Relaxed structures from a DFT study of the etch step (*O)2SiF2 + PF5(g) → (*O)SiF3 + *OPF4 (PF5 breaking the Si-O back bond) on α-quartz SiO2(0001) with 9.7 geminal silanols per nm²

They can include metastable forms, forms that only their symmetry keeps from distorting, and reference structures, such as a clean host or a free molecule. Many lattices were held, and may come from another functional. Learned potentials proposed many of the starting structures, and made any amorphous part.

A slab (7 F, 26 H, 82 O, 1 P and 35 Si atoms), relaxed in r2SCAN+rVV10 with the first 56 atoms held:
151
Lattice="12.8783 0 0 -6.4392 11.153 0 0 0 27.5" pbc="T T F"
O 4.898 0.035 6
H 0.004 0.703 6.009
O 0.299 1.628 6
H 8.283 2.296 6.009
O 8.578 3.221 6
H 3.683 3.89 6.009
O 3.978 4.815 6
H -0.916 5.483 6.009
O -0.621 6.408 6
H 7.363 7.076 6.009
O 7.658 8.001 6
H 2.764 8.669 6.009
O 3.058 9.595 6
H -1.836 10.263 6.009
H 6.634 0.006 6.192
H 2.035 1.599 6.192
H 10.314 3.192 6.192
H 5.714 4.786 6.192
H 1.115 6.379 6.192
H -3.484 7.972 6.192
H 4.794 9.565 6.192
O 7.541 0.274 6.441
O 2.942 1.867 6.441
O -1.658 3.46 6.441
O 6.621 5.053 6.441
O 2.022 6.647 6.441
O -2.578 8.24 6.441
O 5.701 9.833 6.441
Si 4.106 0.968 7.098
Si -0.493 2.562 7.098
Si 7.786 4.155 7.098
Si 3.187 5.748 7.098
Si -1.413 7.341 7.098
Si 6.866 8.935 7.098
Si 2.267 10.528 7.098
O 9.677 0.513 7.697
O 5.077 2.107 7.697
O 0.478 3.7 7.697
O 8.757 5.293 7.697
O 4.157 6.887 7.697
O -0.442 8.48 7.697
O -5.042 10.073 7.697
O -0.869 1.538 8.291
O 7.41 3.131 8.291
O 2.81 4.724 8.291
O -1.789 6.317 8.291
O 6.49 7.911 8.291
O 1.891 9.504 8.291
O -2.709 11.097 8.291
Si 10.744 0.739 8.89
Si 6.144 2.333 8.89
Si 1.545 3.926 8.89
Si -3.054 5.519 8.89
Si 5.225 7.113 8.89
Si 0.625 8.706 8.89
Si -3.974 10.299 8.89
O 5.688 5.678 9.43
O -3.461 8.867 9.399
O 4.871 10.476 9.419
O 6.58 0.904 9.499
O 10.294 4.104 9.507
O 1.081 7.292 9.502
O 1.996 2.536 9.615
O 10.066 1.574 10.098
O 5.499 3.174 10.106
O 0.826 4.778 10.072
O 9.184 6.375 10.107
O 4.5 7.931 10.067
O -0.08 9.535 10.086
O -4.628 11.122 10.119
Si 4.508 9.447 10.607
Si 10.053 3.067 10.728
Si 5.474 4.681 10.677
Si 0.811 6.255 10.71
Si -3.678 7.891 10.658
Si -0.133 11.018 10.708
Si 1.749 1.438 10.795
O 3.039 9.812 11.139
O 7.772 8.169 11.345
O 4.873 0.055 11.437
O 8.624 3.31 11.448
O 4.031 4.857 11.383
O 0.296 1.575 11.501
O -0.592 6.486 11.483
O 6.676 5.035 11.694
O -2.509 8.22 11.715
O 7.421 0.093 11.849
O -1.652 3.272 11.824
O 1.987 6.463 11.796
O 5.597 9.561 11.78
O 2.865 1.568 11.978
Si 2.373 10.626 12.357
Si 7.926 4.365 12.465
Si 3.267 5.771 12.472
Si -1.286 7.54 12.507
Si 6.894 8.898 12.461
Si 4.244 1.001 12.583
Si -0.452 2.518 12.591
O 9.757 0.653 12.89
O 5.242 2.223 12.932
O 9.034 5.418 12.976
O 4.273 6.881 13.029
O -0.18 8.609 13.009
O 0.653 3.539 13.166
O -5.145 10.108 13.188
O 2.163 9.583 13.564
O 6.53 7.896 13.662
O 7.288 3.676 13.774
O 2.801 4.906 13.751
O 11.833 1.715 13.877
O -1.868 6.897 13.856
O 4.097 0.196 14.018
Si 6.165 2.618 14.208
Si 0.892 8.838 14.199
F 1.443 0.886 14.251
Si 10.352 1.174 14.308
Si -3.012 5.849 14.319
Si 5.225 7.19 14.303
F 5.749 10.296 14.294
Si 1.535 4.137 14.378
P -5.659 10.685 14.611
O 7.11 1.419 14.751
O 9.573 2.478 14.878
O -2.063 4.687 14.951
O 1.489 7.572 14.99
H 6.847 0.546 15.088
H 8.649 2.263 15.107
H 10.362 3.824 15.119
O 5.889 5.946 15.08
H 1.032 6.705 15.138
H -0.408 4.977 15.162
O 0.572 5.133 15.232
O 2.33 3.086 15.341
H 4.246 3.179 15.323
O 5.213 3.31 15.337
H 5.488 5.081 15.286
H 7.9 6.334 15.29
H 3.445 7.97 15.326
O 4.394 8.185 15.293
O 0.217 9.891 15.267
O 8.854 6.471 15.402
F -4.918 9.607 15.425
H 4.015 10.34 15.408
O 10.194 0.111 15.508
Si -2.329 11.009 15.583
F -2.361 9.47 15.844
H 1.866 2.428 15.866
F 0.265 0.204 15.958
H 0.311 9.66 16.196
F 2.856 0.485 16.306
F 5.259 0.519 16.431

A slab (7 F, 26 H, 82 O, 1 P and 35 Si atoms), relaxed in r2SCAN+rVV10 with the first 56 atoms held:
151
Lattice="12.8783 0 0 -6.4392 11.153 0 0 0 27.5" pbc="T T F"
O 4.898 0.035 6
H 0.004 0.703 6.009
O 0.299 1.628 6
H 8.283 2.296 6.009
O 8.578 3.221 6
H 3.683 3.89 6.009
O 3.978 4.815 6
H -0.916 5.483 6.009
O -0.621 6.408 6
H 7.363 7.076 6.009
O 7.658 8.001 6
H 2.764 8.669 6.009
O 3.058 9.595 6
H -1.836 10.263 6.009
H 6.634 0.006 6.192
H 2.035 1.599 6.192
H 10.314 3.192 6.192
H 5.714 4.786 6.192
H 1.115 6.379 6.192
H -3.484 7.972 6.192
H 4.794 9.565 6.192
O 7.541 0.274 6.441
O 2.942 1.867 6.441
O -1.658 3.46 6.441
O 6.621 5.053 6.441
O 2.022 6.647 6.441
O -2.578 8.24 6.441
O 5.701 9.833 6.441
Si 4.106 0.968 7.098
Si -0.493 2.562 7.098
Si 7.786 4.155 7.098
Si 3.187 5.748 7.098
Si -1.413 7.341 7.098
Si 6.866 8.935 7.098
Si 2.267 10.528 7.098
O 9.677 0.513 7.697
O 5.077 2.107 7.697
O 0.478 3.7 7.697
O 8.757 5.293 7.697
O 4.157 6.887 7.697
O -0.442 8.48 7.697
O -5.042 10.073 7.697
O -0.869 1.538 8.291
O 7.41 3.131 8.291
O 2.81 4.724 8.291
O -1.789 6.317 8.291
O 6.49 7.911 8.291
O 1.891 9.504 8.291
O -2.709 11.097 8.291
Si 10.744 0.739 8.89
Si 6.144 2.333 8.89
Si 1.545 3.926 8.89
Si -3.054 5.519 8.89
Si 5.225 7.113 8.89
Si 0.625 8.706 8.89
Si -3.974 10.299 8.89
O 10.445 4.107 9.372
O -3.466 8.875 9.444
O 6.516 0.908 9.54
O 5.674 5.701 9.52
O 1.086 7.307 9.548
O 4.81 10.479 9.465
O 2.099 2.555 9.566
O 9.985 1.567 10.036
O 1.868 0.004 10.136
O 5.46 3.173 10.088
O 0.799 4.767 10.051
O 9.154 6.362 10.098
O 4.507 7.937 10.07
O -0.098 9.556 10.091
Si 9.994 3.091 10.539
Si 4.44 9.435 10.638
Si 5.367 4.65 10.714
Si 0.762 6.232 10.719
Si -3.746 7.875 10.678
Si 1.836 1.498 10.77
Si -0.148 11.027 10.766
O 8.506 3.551 10.929
O 2.966 9.671 11.224
O 0.341 1.73 11.348
O 7.669 8.189 11.288
O 3.888 4.771 11.354
O -0.69 6.468 11.394
O 4.924 0.082 11.647
O 7.484 0.136 11.818
O 11.009 3.192 11.778
O -2.641 8.127 11.827
O 5.526 9.63 11.814
O 6.478 4.9 11.873
O 1.872 6.357 11.887
O 2.932 1.672 11.984
Si 7.927 4.29 12.237
Si -0.511 2.609 12.406
Si 6.789 8.876 12.439
Si 2.352 10.58 12.416
Si 3.126 5.576 12.535
Si -1.375 7.408 12.523
Si 4.287 1.144 12.711
O 8.935 5.413 12.807
O 9.885 0.5 12.892
O 0.355 3.872 12.891
O 5.422 2.224 13.118
O 4.148 6.636 13.141
O -0.292 8.474 13.067
O -5.267 9.948 13.348
O 7.862 3.158 13.363
O 6.376 7.774 13.534
O -0.83 1.691 13.703
O 1.998 9.641 13.676
O 2.667 4.626 13.765
O -1.888 6.608 13.835
O 3.878 0.47 14.213
Si 10.804 0.779 14.201
Si 6.676 2.441 14.175
Si 1.241 4.038 14.24
Si -3.086 5.568 14.184
Si 5.134 7.099 14.317
Si 0.757 8.798 14.262
O 7.393 1.06 14.636
O -2.292 4.268 14.715
O 5.063 10.622 14.82
H 0.676 2.023 14.941
Si -5.079 9.696 14.921
H 6.946 0.294 15.049
O 1.425 2.63 14.993
H 10.19 3.412 14.989
O 1.467 7.536 14.965
F -3.743 8.843 15.039
H 1.021 6.667 15.135
H 4.6 9.801 15.093
O 0.5 5.143 15.198
O 5.803 5.905 15.19
H 3.298 7.927 15.219
O 4.26 8.111 15.25
H 8.994 1.464 15.25
O 9.955 1.669 15.271
F 3.935 2.477 15.317
H -0.457 4.978 15.273
H 6.771 5.972 15.304
O 8.771 6.136 15.327
O 0.037 9.798 15.335
H 5.88 4.173 15.386
O 6.356 3.328 15.467
H -3.982 7.062 15.567
F -5.011 11.101 15.596
P 3.973 0.96 15.739
H -0.86 9.643 15.655
F 6.842 8.858 15.848
F -2.501 10.57 16.202
F 5.389 1.078 16.342
F 2.973 1.273 16.872

A slab (7 F, 26 H, 82 O, 1 P and 35 Si atoms), relaxed in r2SCAN+rVV10 with the first 56 atoms held:
151
Lattice="12.8783 0 0 -6.4392 11.153 0 0 0 27.5" pbc="T T F"
O 4.898 0.035 6
H 0.004 0.703 6.009
O 0.299 1.628 6
H 8.283 2.296 6.009
O 8.578 3.221 6
H 3.683 3.89 6.009
O 3.978 4.815 6
H -0.916 5.483 6.009
O -0.621 6.408 6
H 7.363 7.076 6.009
O 7.658 8.001 6
H 2.764 8.669 6.009
O 3.058 9.595 6
H -1.836 10.263 6.009
H 6.634 0.006 6.192
H 2.035 1.599 6.192
H 10.314 3.192 6.192
H 5.714 4.786 6.192
H 1.115 6.379 6.192
H -3.484 7.972 6.192
H 4.794 9.565 6.192
O 7.541 0.274 6.441
O 2.942 1.867 6.441
O -1.658 3.46 6.441
O 6.621 5.053 6.441
O 2.022 6.647 6.441
O -2.578 8.24 6.441
O 5.701 9.833 6.441
Si 4.106 0.968 7.098
Si -0.493 2.562 7.098
Si 7.786 4.155 7.098
Si 3.187 5.748 7.098
Si -1.413 7.341 7.098
Si 6.866 8.935 7.098
Si 2.267 10.528 7.098
O 9.677 0.513 7.697
O 5.077 2.107 7.697
O 0.478 3.7 7.697
O 8.757 5.293 7.697
O 4.157 6.887 7.697
O -0.442 8.48 7.697
O -5.042 10.073 7.697
O -0.869 1.538 8.291
O 7.41 3.131 8.291
O 2.81 4.724 8.291
O -1.789 6.317 8.291
O 6.49 7.911 8.291
O 1.891 9.504 8.291
O -2.709 11.097 8.291
Si 10.744 0.739 8.89
Si 6.144 2.333 8.89
Si 1.545 3.926 8.89
Si -3.054 5.519 8.89
Si 5.225 7.113 8.89
Si 0.625 8.706 8.89
Si -3.974 10.299 8.89
O 10.457 4.106 9.354
O 5.695 5.707 9.52
O 1.08 7.298 9.526
O -3.497 8.871 9.459
O 4.817 10.492 9.497
O 6.51 0.912 9.553
O 2.105 2.561 9.57
O 9.979 1.571 10.031
O 0.777 4.758 10.039
O 1.869 0.01 10.133
O 5.459 3.186 10.087
O 9.153 6.35 10.099
O 4.509 7.943 10.066
O -0.089 9.559 10.096
Si 10 3.098 10.522
Si 5.381 4.665 10.718
Si 0.725 6.228 10.692
Si -3.779 7.859 10.686
Si 4.461 9.432 10.664
Si 1.835 1.5 10.768
Si -0.134 11.026 10.778
O 8.513 3.573 10.903
O 2.984 9.668 11.249
O -0.737 6.479 11.336
O 7.628 8.103 11.298
O 0.345 1.736 11.354
O 3.91 4.834 11.361
O 4.941 0.077 11.674
O 7.505 0.145 11.822
O 11.007 3.202 11.767
O -2.677 8.128 11.835
O 5.544 9.594 11.849
O 6.493 4.896 11.886
O 1.814 6.354 11.87
O 2.938 1.672 11.98
Si 7.958 4.309 12.221
Si -0.509 2.632 12.398
Si 2.365 10.577 12.434
Si 3.106 5.643 12.515
Si -1.39 7.41 12.492
Si 6.774 8.779 12.484
Si 4.295 1.163 12.703
O 8.973 5.419 12.794
O 9.895 0.489 12.931
O 0.358 3.901 12.863
O -0.295 8.48 13.005
O 5.435 2.249 13.086
O 4.022 6.8 13.105
O 7.921 3.148 13.331
O -5.205 9.808 13.363
O 6.322 7.681 13.564
O -0.832 1.737 13.706
O 2.683 4.661 13.735
O 1.967 9.649 13.691
O -1.845 6.596 13.812
Si 6.707 2.457 14.104
O 3.9 0.556 14.248
Si 10.824 0.805 14.226
Si 1.269 4.047 14.201
Si -3.056 5.576 14.176
Si 0.704 8.813 14.236
Si 5.007 7.14 14.342
O 7.36 1.087 14.657
O -2.236 4.299 14.748
H 0.736 2.007 14.87
O 1.494 2.606 14.887
Si -4.902 9.611 14.925
O 5.1 10.69 14.888
H 6.895 0.286 14.984
H 10.241 3.435 14.998
O 1.363 7.571 15.013
F -3.494 8.912 15.02
H 6.004 5.25 15.119
H 0.958 6.677 15.134
H 4.65 9.839 15.11
H -0.448 4.934 15.233
O 0.514 5.104 15.2
O 8.73 6.144 15.227
O 4.225 8.272 15.227
O -0.055 9.855 15.25
H 9.007 1.497 15.266
O 9.96 1.72 15.273
F 3.986 2.6 15.314
O 6.416 3.546 15.279
O 5.359 5.944 15.336
H 3.265 8.107 15.261
H -0.948 9.676 15.57
F -4.915 11.047 15.554
P 3.979 1.062 15.754
H 5.623 3.441 15.811
F 7.033 8.768 15.851
H 8.939 6.196 16.161
F -2.448 10.709 16.284
F 5.39 1.251 16.385
F 2.933 1.406 16.827

A slab (7 F, 26 H, 82 O, 1 P and 35 Si atoms), relaxed in r2SCAN+rVV10 with the first 56 atoms held:
151
Lattice="12.8783 0 0 -6.4392 11.153 0 0 0 27.5" pbc="T T F"
O 4.898 0.035 6
H 0.004 0.703 6.009
O 0.299 1.628 6
H 8.283 2.296 6.009
O 8.578 3.222 6
H 3.683 3.89 6.009
O 3.978 4.815 6
H -0.916 5.483 6.009
O -0.621 6.408 6
H 7.363 7.076 6.009
O 7.658 8.001 6
H 2.764 8.669 6.009
O 3.058 9.595 6
H -1.836 10.263 6.009
H 6.634 0.006 6.192
H 2.035 1.599 6.192
H 10.314 3.192 6.192
H 5.714 4.786 6.192
H 1.115 6.379 6.192
H -3.484 7.972 6.192
H 4.794 9.565 6.192
O 7.541 0.274 6.441
O 2.942 1.867 6.441
O -1.658 3.46 6.441
O 6.621 5.054 6.441
O 2.022 6.647 6.441
O -2.578 8.24 6.441
O 5.701 9.833 6.441
Si 4.106 0.968 7.098
Si -0.493 2.562 7.098
Si 7.786 4.155 7.098
Si 3.186 5.748 7.098
Si -1.413 7.342 7.098
Si 6.866 8.935 7.098
Si 2.267 10.528 7.098
O 9.677 0.514 7.697
O 5.077 2.107 7.697
O 0.478 3.7 7.697
O 8.757 5.293 7.697
O 4.157 6.887 7.697
O -0.442 8.48 7.697
O -5.042 10.073 7.697
O -0.869 1.538 8.291
O 7.41 3.131 8.291
O 2.81 4.724 8.291
O -1.789 6.317 8.291
O 6.49 7.911 8.291
O 1.891 9.504 8.291
O -2.709 11.097 8.291
Si 10.744 0.739 8.89
Si 6.144 2.333 8.89
Si 1.545 3.926 8.89
Si -3.054 5.519 8.89
Si 5.224 7.113 8.89
Si 0.625 8.706 8.89
Si -3.974 10.299 8.89
O 5.689 5.68 9.431
O -3.461 8.867 9.398
O 4.867 10.475 9.421
O 6.578 0.904 9.498
O 10.297 4.104 9.506
O 1.08 7.292 9.502
O 1.997 2.536 9.615
O 10.067 1.574 10.099
O 5.501 3.175 10.107
O 0.826 4.778 10.072
O 9.185 6.375 10.108
O 4.497 7.931 10.067
O -0.079 9.535 10.087
O -4.628 11.122 10.119
Si 4.506 9.445 10.61
Si 10.056 3.068 10.728
Si 5.476 4.681 10.679
Si 0.812 6.255 10.711
Si -3.676 7.891 10.658
Si -0.132 11.019 10.707
Si 1.75 1.438 10.795
O 3.039 9.81 11.149
O 7.776 8.169 11.348
O 4.874 0.053 11.436
O 8.627 3.312 11.447
O 4.034 4.856 11.384
O 0.298 1.575 11.501
O -0.59 6.485 11.485
O 6.677 5.035 11.696
O -2.504 8.223 11.711
O 7.423 0.098 11.846
O -1.65 3.273 11.825
O 1.989 6.462 11.795
O 5.599 9.559 11.78
O 2.866 1.569 11.977
Si 2.372 10.63 12.362
Si 7.927 4.364 12.466
Si 3.269 5.771 12.473
Si -1.284 7.542 12.507
Si 6.895 8.897 12.462
Si 4.243 0.996 12.583
Si -0.449 2.518 12.591
O 9.756 0.659 12.893
O 5.243 2.213 12.942
O 9.034 5.417 12.979
O 4.274 6.882 13.029
O -0.175 8.608 13.009
O 0.657 3.538 13.167
O -5.148 10.11 13.189
O 2.157 9.597 13.576
O 6.532 7.896 13.663
O 7.292 3.667 13.771
O 2.805 4.904 13.751
O 11.836 1.715 13.877
O -1.871 6.904 13.856
O 4.086 0.184 14.014
Si 6.17 2.611 14.214
Si 0.894 8.835 14.205
F 1.44 0.886 14.256
Si 10.353 1.178 14.31
Si -3.009 5.85 14.319
Si 5.227 7.187 14.303
F 5.747 10.292 14.297
Si 1.54 4.133 14.379
P -5.661 10.684 14.613
O 7.119 1.414 14.757
O 9.58 2.486 14.879
O -2.052 4.691 14.948
O 1.498 7.558 14.974
H 6.853 0.562 15.14
H 8.657 2.275 15.113
H 10.373 3.827 15.118
O 5.897 5.939 15.07
H 1.039 6.693 15.127
H -0.405 4.973 15.16
O 0.576 5.126 15.236
O 2.338 3.083 15.34
H 4.253 3.176 15.327
O 5.22 3.305 15.343
H 5.493 5.078 15.285
H 7.903 6.33 15.291
H 3.448 7.962 15.328
O 4.397 8.175 15.299
O 0.226 9.87 15.292
O 8.857 6.461 15.409
F -4.916 9.605 15.423
H 4.01 10.347 15.413
O 10.197 0.12 15.512
Si -2.335 11.007 15.58
H 1.873 2.427 15.867
F -2.354 9.47 15.853
F 0.263 0.198 15.963
H 0.217 9.567 16.205
F 2.853 0.48 16.31
F 5.257 0.525 16.416
